Relaxed crystal structures

Sr4SbI5 (C2/m), relaxed in r2SCAN+rVV10:
{"group": "C2/m", "cell": {"a": 20.51, "b": 4.753, "c": 9.249, "beta": 105.79}, "sites": [["Sr", "4i", 0.1637, 0, 0.1038], ["Sr", "4i", 0.4959, 0, 0.7586], ["Sb", "2a", 0, 0, 0], ["I", "2c", 0, 0, 0.5], ["I", "4i", 0.3319, 0, 0.1535], ["I", "4i", 0.3281, 0, 0.6488]]}

Sr2GaSbO6 (R-3), relaxed in r2SCAN+rVV10:
{"group": "R-3", "cell": {"a": 5.566, "c": 13.524}, "sites": [["Sr", "6c", 0, 0, 0.2497], ["Ga", "3a", 0, 0, 0], ["Sb", "3b", 0, 0, 0.5], ["O", "18f", 0.5393, -0.0005, 0.2501]]}
